Relaxed structures from a DFT study of these cases:
- MoCl5 adsorbed on a full inhibitor layer of hexafluoroacetylacetone (enol) (bound by Hhfac → C5HO2F6* + ½ H2; 2.0 per nm²) on bare W(110)
- MoCl5 adsorbed on a full inhibitor layer of hexafluoroacetylacetone (enol) (bound by Hhfac → C5HO2F6* + ½ H2; 2.0 per nm²), less one molecule per cell, on bare W(110)
- the reaction MoCl5 → MoCl4* + Cl* at a full inhibitor layer of hexafluoroacetylacetone (enol) (bound by Hhfac → C5HO2F6* + ½ H2; 2.0 per nm²), less one molecule per cell, on bare W(110)

They can include metastable forms and reference structures, such as a clean host or a free molecule. Learned potentials proposed many of the starting structures, and made any amorphous part.

A slab (C15Cl5F18H3MoO6W84, net moment 2 μB), relaxed in r2SCAN+rVV10 with the first 42 atoms held:
132
Lattice="12.9382 0 0 -5.9863 11.47 0 0 0 27.5" pbc="T T F"
W 3.862 0.273 6
W 11.586 0.819 6
W 6.373 1.365 6
W 1.159 1.912 6
W 8.883 2.458 6
W 3.669 3.004 6
W -1.545 3.55 6
W 6.179 4.096 6
W 0.965 4.643 6
W 8.69 5.189 6
W 3.476 5.735 6
W -1.738 6.281 6
W 5.986 6.827 6
W 0.772 7.374 6
W 8.497 7.92 6
W 3.283 8.466 6
W -1.931 9.012 6
W 5.793 9.558 6
W 0.579 10.104 6
W -4.635 10.651 6
W 3.09 11.197 6
W 0 0 8.235
W 7.724 0.546 8.235
W 2.51 1.092 8.235
W 10.235 1.639 8.235
W 5.021 2.185 8.235
W -0.193 2.731 8.235
W 7.531 3.277 8.235
W 2.317 3.823 8.235
W 10.042 4.37 8.235
W 4.828 4.916 8.235
W -0.386 5.462 8.235
W 7.338 6.008 8.235
W 2.124 6.554 8.235
W -3.09 7.101 8.235
W 4.635 7.647 8.235
W -0.579 8.193 8.235
W 7.145 8.739 8.235
W 1.931 9.285 8.235
W -3.283 9.832 8.235
W 4.441 10.378 8.235
W -0.772 10.924 8.235
W 11.59 0.822 10.434
W 6.173 4.101 10.439
W 8.664 5.195 10.442
W 5.986 6.813 10.448
W 0.756 7.37 10.44
W 5.772 9.568 10.435
W 0.576 10.106 10.446
W 3.856 0.267 10.488
W 6.38 1.385 10.469
W 1.163 1.903 10.499
W 8.893 2.461 10.521
W 3.665 3.004 10.483
W -1.548 3.535 10.513
W 0.966 4.626 10.493
W 3.471 5.73 10.506
W -1.733 6.267 10.466
W 8.524 7.934 10.476
W 3.275 8.439 10.503
W -1.923 9.012 10.477
W -4.62 10.647 10.507
W 3.08 11.194 10.483
W 4.99 2.161 12.623
W 7.317 5.987 12.585
W -0.601 8.166 12.587
W 7.104 8.691 12.601
W 4.501 10.378 12.593
W -0.678 10.98 12.61
W 7.756 0.501 12.652
W 2.565 1.091 12.688
W 10.295 1.502 12.736
W -0.202 2.756 12.677
W 7.486 3.31 12.715
W 2.259 3.77 12.714
W 9.987 4.482 12.665
W 4.826 4.871 12.651
W -0.399 5.518 12.692
W 2.013 6.516 12.688
W -3.148 7.079 12.674
W 4.743 7.613 12.699
W 1.931 9.269 12.724
W 6.925 11.417 12.673
W -3.155 9.84 12.794
O 4.271 6.286 14.225
O 4.229 9.034 14.186
O 8.781 1.327 14.251
O 11.238 2.601 14.262
O -3.731 8.439 14.31
O -3.726 11.268 14.307
C 10.51 3.75 14.642
C 7.846 8.56 14.64
Cl -1.132 9.604 14.589
C 8.156 2.531 14.665
C 9.055 3.688 14.713
C 2.927 6.362 14.663
C 2.287 7.678 14.722
C 2.895 9.02 14.693
C 7.232 9.88 14.691
C -5.106 11.223 14.66
F 2.494 4.058 15.124
F -0.554 5.156 15.065
F 7.387 6.253 15.082
H 6.273 9.861 15.2
H 8.645 4.514 15.28
H 1.368 7.652 15.304
F 6.402 1.348 15.731
C -1.701 4.577 15.651
C 2.685 5.326 15.719
C 7.421 7.538 15.652
F 1.055 1.837 15.778
C 0.629 0.567 15.904
C 7.329 2.305 15.906
C 2.845 9.768 16.002
F 3.619 10.856 15.99
F -2.425 5.596 16.102
F 6.203 7.747 16.132
F 12.258 0.597 16.197
F 6.691 3.436 16.257
F 1.583 10.145 16.295
F 3.728 5.159 16.526
F 1.606 5.547 16.452
F -1.23 3.889 16.684
F 8.275 7.428 16.669
F 1.268 0.051 16.974
F 8.087 1.927 16.953
F 3.271 8.996 17.028
Cl -0.39 7.74 17.537
Cl -1.561 11.226 17.685
Mo -0.613 9.564 18.83
Cl 1.34 10.193 19.707
Cl -1.998 8.993 20.485

A slab (C15Cl5F18H3MoO6W84, net moment 1 μB), relaxed in r2SCAN+rVV10 with the first 42 atoms held:
132
Lattice="12.9382 0 0 -5.9863 11.47 0 0 0 27.5" pbc="T T F"
W 3.862 0.273 6
W 11.586 0.819 6
W 6.373 1.365 6
W 1.159 1.912 6
W 8.883 2.458 6
W 3.669 3.004 6
W -1.545 3.55 6
W 6.179 4.096 6
W 0.965 4.643 6
W 8.69 5.189 6
W 3.476 5.735 6
W -1.738 6.281 6
W 5.986 6.827 6
W 0.772 7.374 6
W 8.497 7.92 6
W 3.283 8.466 6
W -1.931 9.012 6
W 5.793 9.558 6
W 0.579 10.104 6
W -4.635 10.651 6
W 3.09 11.197 6
W 0 0 8.235
W 7.724 0.546 8.235
W 2.51 1.092 8.235
W 10.235 1.639 8.235
W 5.021 2.185 8.235
W -0.193 2.731 8.235
W 7.531 3.277 8.235
W 2.317 3.823 8.235
W 10.042 4.37 8.235
W 4.828 4.916 8.235
W -0.386 5.462 8.235
W 7.338 6.008 8.235
W 2.124 6.554 8.235
W -3.09 7.101 8.235
W 4.635 7.647 8.235
W -0.579 8.193 8.235
W 7.145 8.739 8.235
W 1.931 9.285 8.235
W -3.283 9.832 8.235
W 4.441 10.378 8.235
W -0.772 10.924 8.235
W 11.6 0.825 10.423
W 8.662 5.19 10.438
W -1.729 6.27 10.432
W 5.972 6.802 10.449
W 5.774 9.577 10.438
W 3.87 0.271 10.511
W 6.399 1.359 10.501
W 1.158 1.879 10.476
W 8.9 2.46 10.523
W 3.66 3.012 10.464
W -1.534 3.536 10.491
W 6.185 4.091 10.466
W 0.967 4.647 10.469
W 3.468 5.74 10.505
W 0.758 7.379 10.453
W 8.516 7.923 10.465
W 3.261 8.445 10.51
W -1.926 9.024 10.483
W 0.577 10.113 10.461
W -4.615 10.646 10.498
W 3.084 11.2 10.481
W 5.03 2.245 12.604
W -0.212 2.71 12.627
W 2.274 3.803 12.607
W 10.053 4.519 12.615
W 7.293 5.946 12.593
W -3.118 7.103 12.644
W -0.584 8.171 12.552
W 7.055 8.649 12.573
W 4.478 10.419 12.56
W 7.723 0.568 12.671
W 2.501 1.11 12.738
W 10.3 1.542 12.743
W 4.8 4.922 12.72
W -0.366 5.511 12.663
W 4.69 7.624 12.698
W 1.897 9.246 12.72
W 6.896 11.418 12.745
W 7.606 3.317 12.814
W 2.033 6.509 12.764
W -3.203 9.782 12.802
W -0.786 10.93 12.793
O 8.803 1.722 14.127
O 4.184 9.096 14.13
O -4.308 11.143 14.067
O 11.355 2.602 14.267
O 4.165 6.407 14.279
O -3.816 8.312 14.269
C 10.797 3.85 14.597
C 7.764 8.33 14.622
C 9.361 3.977 14.677
C 2.205 7.846 14.682
C 2.874 9.149 14.693
C 7.004 9.557 14.677
Cl 6.559 0.046 14.816
Cl 2.166 2.487 14.791
C 8.367 2.905 14.831
Cl 5.176 3.445 14.82
C 2.83 6.505 14.789
C -5.55 10.964 14.776
Mo 4.345 1.112 14.872
F -0.175 5.133 14.995
F 7.271 6.005 14.954
Cl -1.932 10.113 15.042
H 6.039 9.387 15.139
H 9.07 4.861 15.224
H 1.287 7.86 15.264
C -1.338 4.612 15.608
C 7.423 7.26 15.613
F 3.347 11.137 15.908
C 3.006 9.84 16.032
F -1.975 5.674 16.09
C 0.354 0.086 16.174
F -0.022 1.365 16.224
C 2.747 5.943 16.196
F 6.28 7.448 16.24
C 8.142 2.711 16.326
F 2.991 4.635 16.295
F 8.39 7.046 16.498
F -0.892 3.877 16.61
F 7.303 1.76 16.708
F 1.539 6.17 16.738
F 1.88 9.763 16.749
F 7.694 3.874 16.839
F 3.987 9.266 16.757
F -4.452 11.449 16.805
F 9.329 2.441 16.92
F 6.396 10.866 16.884
F 3.659 6.559 16.972
Cl 4.343 1.292 17.225

A slab (C15Cl5F18H3MoO6W84, net moment 1 μB), relaxed in r2SCAN+rVV10 with the first 42 atoms held:
132
Lattice="12.9382 0 0 -5.9863 11.47 0 0 0 27.5" pbc="T T F"
W 3.862 0.273 6
W 11.586 0.819 6
W 6.373 1.365 6
W 1.159 1.912 6
W 8.883 2.458 6
W 3.669 3.004 6
W -1.545 3.55 6
W 6.179 4.096 6
W 0.965 4.643 6
W 8.69 5.189 6
W 3.476 5.735 6
W -1.738 6.281 6
W 5.986 6.827 6
W 0.772 7.374 6
W 8.497 7.92 6
W 3.283 8.466 6
W -1.931 9.012 6
W 5.793 9.558 6
W 0.579 10.104 6
W -4.635 10.651 6
W 3.09 11.197 6
W 0 0 8.235
W 7.724 0.546 8.235
W 2.51 1.092 8.235
W 10.235 1.639 8.235
W 5.021 2.185 8.235
W -0.193 2.731 8.235
W 7.531 3.277 8.235
W 2.317 3.823 8.235
W 10.042 4.37 8.235
W 4.828 4.916 8.235
W -0.386 5.462 8.235
W 7.338 6.008 8.235
W 2.124 6.554 8.235
W -3.09 7.101 8.235
W 4.635 7.647 8.235
W -0.579 8.193 8.235
W 7.145 8.739 8.235
W 1.931 9.285 8.235
W -3.283 9.832 8.235
W 4.441 10.378 8.235
W -0.772 10.924 8.235
W 11.599 0.824 10.423
W 8.662 5.191 10.437
W -1.729 6.27 10.432
W 5.972 6.802 10.449
W 5.774 9.577 10.438
W 3.87 0.271 10.511
W 6.399 1.36 10.501
W 1.158 1.88 10.476
W 8.9 2.461 10.524
W 3.66 3.013 10.464
W -1.534 3.536 10.49
W 6.185 4.091 10.467
W 0.967 4.647 10.469
W 3.467 5.741 10.506
W 0.758 7.379 10.452
W 8.517 7.923 10.464
W 3.261 8.445 10.511
W -1.925 9.025 10.483
W 0.577 10.113 10.461
W -4.615 10.646 10.497
W 3.083 11.2 10.481
W 5.031 2.244 12.603
W -0.211 2.711 12.627
W 2.274 3.803 12.609
W 10.051 4.518 12.614
W 7.294 5.947 12.592
W -3.117 7.104 12.643
W -0.584 8.171 12.552
W 7.056 8.65 12.572
W 4.478 10.417 12.56
W 7.725 0.568 12.671
W 2.499 1.111 12.737
W 10.301 1.541 12.743
W 4.8 4.923 12.72
W -0.366 5.511 12.663
W 4.692 7.623 12.698
W 1.898 9.245 12.721
W 6.896 11.417 12.745
W 7.609 3.318 12.816
W 2.033 6.509 12.763
W -3.204 9.782 12.801
W -0.787 10.93 12.792
O 8.809 1.71 14.133
O 4.189 9.094 14.131
O -4.307 11.144 14.065
O 11.353 2.604 14.265
O 4.176 6.408 14.283
O -3.815 8.312 14.268
C 10.791 3.851 14.594
C 7.764 8.331 14.622
C 9.354 3.971 14.674
C 2.211 7.843 14.683
C 2.879 9.147 14.694
C 7.005 9.559 14.677
Cl 6.561 0.042 14.812
Cl 2.172 2.486 14.795
C 8.368 2.892 14.832
Cl 5.184 3.443 14.815
C 2.84 6.503 14.787
C -5.547 10.966 14.776
Mo 4.347 1.113 14.871
F -0.186 5.142 14.993
F 7.271 6.007 14.955
Cl -1.933 10.114 15.043
H 6.041 9.389 15.138
H 9.059 4.853 15.224
H 1.294 7.856 15.267
C -1.347 4.615 15.606
C 7.422 7.262 15.612
F 3.355 11.136 15.905
C 3.012 9.839 16.032
F -1.988 5.673 16.089
C 0.358 0.091 16.173
F -0.039 1.364 16.219
C 2.754 5.939 16.194
F 6.28 7.451 16.24
C 8.143 2.703 16.327
F 3.02 4.636 16.293
F 8.389 7.048 16.498
F -0.897 3.881 16.607
F 7.331 1.732 16.715
F 1.54 6.146 16.728
F 1.887 9.764 16.749
F 1.545 0.007 16.795
F 7.664 3.858 16.83
F 3.993 9.265 16.757
F 9.335 2.469 16.929
F 6.417 10.859 16.893
F 3.65 6.57 16.977
Cl 4.363 1.296 17.224

A slab (C10Cl5F12H2MoO4W84, net moment 0.5 μB), relaxed in r2SCAN+rVV10 with the first 42 atoms held:
118
Lattice="12.9382 0 0 -5.9863 11.47 0 0 0 25" pbc="T T F"
W 3.862 0.273 6
W 11.586 0.819 6
W 6.373 1.365 6
W 1.159 1.912 6
W 8.883 2.458 6
W 3.669 3.004 6
W -1.545 3.55 6
W 6.179 4.096 6
W 0.965 4.643 6
W 8.69 5.189 6
W 3.476 5.735 6
W -1.738 6.281 6
W 5.986 6.827 6
W 0.772 7.374 6
W 8.497 7.92 6
W 3.283 8.466 6
W -1.931 9.012 6
W 5.793 9.558 6
W 0.579 10.104 6
W -4.635 10.651 6
W 3.09 11.197 6
W 0 0 8.235
W 7.724 0.546 8.235
W 2.51 1.092 8.235
W 10.235 1.639 8.235
W 5.021 2.185 8.235
W -0.193 2.731 8.235
W 7.531 3.277 8.235
W 2.317 3.823 8.235
W 10.042 4.37 8.235
W 4.828 4.916 8.235
W -0.386 5.462 8.235
W 7.338 6.008 8.235
W 2.124 6.554 8.235
W -3.09 7.101 8.235
W 4.635 7.647 8.235
W -0.579 8.193 8.235
W 7.145 8.739 8.235
W 1.931 9.285 8.235
W -3.283 9.832 8.235
W 4.441 10.378 8.235
W -0.772 10.924 8.235
W 11.582 0.823 10.428
W 0.746 7.389 10.429
W 5.77 9.557 10.443
W 3.869 0.288 10.509
W 6.374 1.379 10.491
W 1.156 1.902 10.483
W 8.892 2.448 10.467
W 3.667 3.011 10.5
W -1.543 3.545 10.468
W 6.16 4.082 10.474
W 0.967 4.632 10.468
W 8.7 5.192 10.476
W 3.469 5.729 10.509
W -1.75 6.261 10.454
W 5.989 6.802 10.467
W 8.518 7.926 10.488
W 3.273 8.433 10.507
W -1.926 9.018 10.468
W 0.593 10.113 10.452
W -4.629 10.638 10.5
W 3.085 11.166 10.472
W -0.59 8.202 12.546
W 2.513 1.096 12.645
W 10.285 1.634 12.596
W -0.217 2.738 12.61
W 7.561 3.308 12.636
W -0.459 5.466 12.609
W 7.326 6.016 12.625
W 1.954 6.511 12.641
W 7.077 8.712 12.613
W 4.473 10.371 12.564
W 7.772 0.531 12.664
W 2.247 3.767 12.671
W 10.031 4.403 12.7
W 4.847 4.905 12.721
W -3.111 7.091 12.694
W 4.703 7.599 12.733
W -0.722 10.877 12.662
W 6.906 11.423 12.69
W 5.025 2.155 12.828
W 1.891 9.226 12.791
W -3.163 9.836 12.752
O 4.077 9.021 14.139
O 4.162 6.319 14.297
O -3.696 8.479 14.291
O -3.716 11.251 14.269
C 2.785 6.343 14.616
C 7.873 8.576 14.633
Cl 9.252 0.782 14.743
C 2.134 7.66 14.651
C 7.247 9.892 14.691
C -5.081 11.225 14.665
Mo 7.051 1.964 14.8
Cl 8.757 3.853 14.847
C 2.788 8.976 14.77
Cl 5.069 0.464 14.921
Cl 5.168 3.568 14.938
F 2.378 4.035 15.047
F 7.321 6.281 15.029
H 1.21 7.634 15.221
H 6.301 9.87 15.224
C 2.377 5.326 15.632
C 7.45 7.547 15.638
F 1.116 1.837 15.776
C 0.685 0.571 15.912
F 1.136 5.503 16.069
F 12.314 0.614 16.217
F 6.261 7.796 16.172
C 2.85 9.466 16.214
F 3.977 10.141 16.479
F 1.797 10.232 16.525
F 8.337 7.362 16.607
F 3.192 5.227 16.672
F 1.332 0.05 16.971
F 2.832 8.421 17.075
Cl 7.183 2.033 17.168

A slab (C10Cl5F12H2MoO4W84, net moment 0.5 μB), relaxed in r2SCAN+rVV10 with the first 42 atoms held:
118
Lattice="12.9382 0 0 -5.9863 11.47 0 0 0 25" pbc="T T F"
W 3.862 0.273 6
W 11.586 0.819 6
W 6.373 1.365 6
W 1.159 1.912 6
W 8.883 2.458 6
W 3.669 3.004 6
W -1.545 3.55 6
W 6.179 4.096 6
W 0.965 4.643 6
W 8.69 5.189 6
W 3.476 5.735 6
W -1.738 6.281 6
W 5.986 6.827 6
W 0.772 7.374 6
W 8.497 7.92 6
W 3.283 8.466 6
W -1.931 9.012 6
W 5.793 9.558 6
W 0.579 10.104 6
W -4.635 10.651 6
W 3.09 11.197 6
W 0 0 8.235
W 7.724 0.546 8.235
W 2.51 1.092 8.235
W 10.235 1.639 8.235
W 5.021 2.185 8.235
W -0.193 2.731 8.235
W 7.531 3.277 8.235
W 2.317 3.823 8.235
W 10.042 4.37 8.235
W 4.828 4.916 8.235
W -0.386 5.462 8.235
W 7.338 6.008 8.235
W 2.124 6.554 8.235
W -3.09 7.101 8.235
W 4.635 7.647 8.235
W -0.579 8.193 8.235
W 7.145 8.739 8.235
W 1.931 9.285 8.235
W -3.283 9.832 8.235
W 4.441 10.378 8.235
W -0.772 10.924 8.235
W 11.589 0.805 10.438
W 6.158 4.107 10.433
W 0.757 7.384 10.437
W 5.768 9.558 10.447
W 3.852 0.269 10.471
W 6.385 1.38 10.457
W 1.15 1.896 10.506
W 8.881 2.44 10.458
W 3.658 3.004 10.461
W -1.541 3.537 10.485
W 0.975 4.623 10.475
W 8.688 5.199 10.479
W 3.467 5.738 10.512
W -1.739 6.266 10.458
W 5.997 6.817 10.456
W 8.511 7.924 10.509
W 3.272 8.451 10.527
W -1.927 9 10.457
W 0.592 10.126 10.463
W -4.63 10.632 10.532
W 3.084 11.192 10.508
W -0.556 8.226 12.542
W 4.977 2.166 12.577
W -0.209 2.758 12.648
W 7.458 3.308 12.6
W 9.97 4.323 12.62
W 4.763 4.883 12.616
W 4.495 10.383 12.624
W -0.705 10.925 12.572
W 2.577 1.092 12.661
W 10.263 1.578 12.676
W 2.245 3.756 12.716
W -0.421 5.508 12.657
W 7.343 5.981 12.655
W 1.967 6.524 12.686
W -3.069 7.092 12.739
W 4.742 7.617 12.716
W 7.104 8.653 12.66
W -3.11 9.802 12.747
W 6.923 11.37 12.724
W 7.744 0.642 12.807
W 1.895 9.282 12.802
O 4.215 6.261 14.23
O 4.214 9.013 14.189
O -3.625 11.234 14.223
O -3.553 8.533 14.336
Cl -2.046 5.568 14.582
C 2.866 6.34 14.641
C 7.331 9.877 14.63
C 2.25 7.667 14.713
C 8.014 8.567 14.669
C 2.897 8.993 14.747
C -4.982 11.215 14.678
Mo 9.003 2.823 14.774
Cl 7.03 4.473 14.791
Cl 11.39 2.143 14.852
F 2.58 4.021 15.074
Cl 7.493 0.977 15.216
H 6.406 9.837 15.206
H 1.334 7.653 15.298
C 2.527 5.306 15.665
C 7.738 7.796 15.945
C 0.99 0.409 16.038
F 1.263 1.726 15.964
F 8.485 6.687 16.028
F 6.443 7.45 16.041
F 1.297 5.433 16.144
C 2.989 9.584 16.132
F 3.701 10.72 16.154
F 12.746 0.26 16.65
F 3.386 5.242 16.673
F 1.776 9.81 16.651
F -4.059 11.338 16.836
Cl 9.316 3.477 16.993
F 8.031 8.54 17.026
F 3.623 8.724 16.963

A slab (C10Cl5F12H2MoO4W84, net moment 0.5 μB), relaxed in r2SCAN+rVV10 with the first 42 atoms held:
118
Lattice="12.9382 0 0 -5.9863 11.47 0 0 0 25" pbc="T T F"
W 3.862 0.273 6
W 11.586 0.819 6
W 6.373 1.365 6
W 1.159 1.912 6
W 8.883 2.458 6
W 3.669 3.004 6
W -1.545 3.55 6
W 6.179 4.096 6
W 0.965 4.643 6
W 8.69 5.189 6
W 3.476 5.735 6
W -1.738 6.281 6
W 5.986 6.827 6
W 0.772 7.374 6
W 8.497 7.92 6
W 3.283 8.466 6
W -1.931 9.012 6
W 5.793 9.558 6
W 0.579 10.104 6
W -4.635 10.651 6
W 3.09 11.197 6
W 0 0 8.235
W 7.724 0.546 8.235
W 2.51 1.092 8.235
W 10.235 1.639 8.235
W 5.021 2.185 8.235
W -0.193 2.731 8.235
W 7.531 3.277 8.235
W 2.317 3.823 8.235
W 10.042 4.37 8.235
W 4.828 4.916 8.235
W -0.386 5.462 8.235
W 7.338 6.008 8.235
W 2.124 6.554 8.235
W -3.09 7.101 8.235
W 4.635 7.647 8.235
W -0.579 8.193 8.235
W 7.145 8.739 8.235
W 1.931 9.285 8.235
W -3.283 9.832 8.235
W 4.441 10.378 8.235
W -0.772 10.924 8.235
W 11.581 0.822 10.428
W 0.746 7.389 10.428
W 5.77 9.556 10.443
W 3.869 0.288 10.509
W 6.374 1.38 10.492
W 1.156 1.902 10.482
W 8.892 2.448 10.468
W 3.667 3.011 10.501
W -1.543 3.545 10.467
W 6.161 4.082 10.474
W 0.968 4.632 10.468
W 8.7 5.192 10.477
W 3.469 5.729 10.509
W -1.749 6.261 10.454
W 5.989 6.802 10.467
W 8.518 7.926 10.488
W 3.273 8.433 10.508
W -1.926 9.019 10.468
W 0.593 10.113 10.451
W -4.629 10.638 10.5
W 3.085 11.166 10.472
W -0.589 8.202 12.545
W 2.513 1.095 12.646
W 10.286 1.634 12.595
W -0.217 2.738 12.609
W 7.561 3.31 12.638
W -0.458 5.465 12.609
W 7.326 6.017 12.624
W 1.955 6.512 12.641
W 7.079 8.713 12.613
W 4.474 10.368 12.567
W 7.771 0.53 12.663
W 2.248 3.767 12.671
W 10.031 4.405 12.699
W 4.849 4.904 12.722
W -3.112 7.091 12.694
W 4.705 7.6 12.734
W -0.722 10.877 12.662
W 6.907 11.423 12.689
W 5.026 2.154 12.829
W 1.889 9.225 12.789
W -3.163 9.836 12.752
O 4.093 9.021 14.147
O 4.166 6.317 14.296
O -3.695 8.479 14.291
O -3.712 11.252 14.271
C 2.788 6.344 14.615
C 2.141 7.663 14.649
C 7.874 8.577 14.632
Cl 9.254 0.781 14.74
C 7.249 9.893 14.69
C -5.078 11.226 14.665
Mo 7.054 1.964 14.797
Cl 8.764 3.853 14.848
C 2.799 8.978 14.767
Cl 5.07 0.466 14.919
Cl 5.169 3.568 14.938
F 2.379 4.037 15.046
F 7.324 6.282 15.029
H 1.217 7.641 15.22
H 6.303 9.872 15.223
C 2.378 5.328 15.631
C 7.451 7.548 15.638
F 1.115 1.839 15.773
C 0.685 0.573 15.91
F 1.137 5.507 16.067
F 12.313 0.615 16.213
F 6.261 7.796 16.17
C 2.852 9.467 16.212
F 3.973 10.15 16.482
F 1.792 10.225 16.519
F 8.337 7.364 16.608
F 3.192 5.229 16.672
F 1.331 0.054 16.97
F 2.839 8.421 17.073
Cl 7.187 2.034 17.165

A slab (C10Cl5F12H2MoO4W84, net moment 0.5 μB), relaxed in r2SCAN+rVV10 with the first 42 atoms held:
118
Lattice="12.9382 0 0 -5.9863 11.47 0 0 0 25" pbc="T T F"
W 3.862 0.273 6
W 11.586 0.819 6
W 6.373 1.365 6
W 1.159 1.912 6
W 8.883 2.458 6
W 3.669 3.004 6
W -1.545 3.55 6
W 6.179 4.096 6
W 0.965 4.643 6
W 8.69 5.189 6
W 3.476 5.735 6
W -1.738 6.281 6
W 5.986 6.827 6
W 0.772 7.374 6
W 8.497 7.92 6
W 3.283 8.466 6
W -1.931 9.012 6
W 5.793 9.558 6
W 0.579 10.104 6
W -4.635 10.651 6
W 3.09 11.197 6
W 0 0 8.235
W 7.724 0.546 8.235
W 2.51 1.092 8.235
W 10.235 1.639 8.235
W 5.021 2.185 8.235
W -0.193 2.731 8.235
W 7.531 3.277 8.235
W 2.317 3.823 8.235
W 10.042 4.37 8.235
W 4.828 4.916 8.235
W -0.386 5.462 8.235
W 7.338 6.008 8.235
W 2.124 6.554 8.235
W -3.09 7.101 8.235
W 4.635 7.647 8.235
W -0.579 8.193 8.235
W 7.145 8.739 8.235
W 1.931 9.285 8.235
W -3.283 9.832 8.235
W 4.441 10.378 8.235
W -0.772 10.924 8.235
W 11.589 0.804 10.438
W 6.158 4.108 10.433
W 0.757 7.384 10.437
W 5.768 9.558 10.446
W 3.853 0.268 10.471
W 6.385 1.38 10.457
W 1.15 1.896 10.506
W 8.881 2.439 10.457
W 3.659 3.004 10.462
W -1.541 3.537 10.485
W 0.975 4.622 10.475
W 8.688 5.2 10.479
W 3.467 5.738 10.511
W -1.74 6.265 10.459
W 5.997 6.817 10.456
W 8.511 7.925 10.51
W 3.272 8.45 10.527
W -1.927 8.999 10.457
W 0.593 10.126 10.463
W -4.629 10.632 10.532
W 3.083 11.192 10.509
W -0.558 8.227 12.54
W 4.978 2.165 12.577
W -0.21 2.758 12.649
W 7.459 3.308 12.6
W 9.971 4.321 12.619
W 4.764 4.884 12.616
W 4.492 10.382 12.624
W -0.705 10.925 12.573
W 2.577 1.092 12.661
W 10.263 1.577 12.677
W 2.247 3.755 12.717
W -0.422 5.507 12.658
W 7.343 5.982 12.656
W 1.966 6.525 12.685
W -3.07 7.091 12.74
W 4.741 7.616 12.714
W 7.102 8.654 12.659
W -3.109 9.803 12.749
W 6.921 11.371 12.724
W 7.743 0.639 12.808
W 1.895 9.281 12.802
O 4.22 6.26 14.232
O 4.219 9.013 14.193
O -3.626 11.235 14.223
O -3.554 8.532 14.336
Cl -2.049 5.567 14.582
C 2.87 6.337 14.638
C 7.328 9.877 14.627
C 2.253 7.666 14.71
C 8.013 8.567 14.668
C 2.901 8.992 14.746
C -4.983 11.216 14.678
Mo 8.998 2.821 14.776
Cl 7.023 4.471 14.791
Cl 11.385 2.143 14.854
F 2.581 4.019 15.075
Cl 7.495 0.974 15.217
H 6.404 9.836 15.202
H 1.339 7.651 15.297
C 2.531 5.305 15.664
C 7.736 7.797 15.944
C 0.988 0.407 16.039
F 1.262 1.725 15.967
F 8.48 6.686 16.026
F 6.44 7.453 16.041
F 1.301 5.434 16.144
C 2.991 9.582 16.131
F 3.702 10.719 16.156
F 12.744 0.258 16.651
F 3.39 5.241 16.671
F 1.777 9.806 16.651
F -4.062 11.335 16.837
Cl 9.304 3.479 16.995
F 8.031 8.54 17.025
F 3.626 8.722 16.962
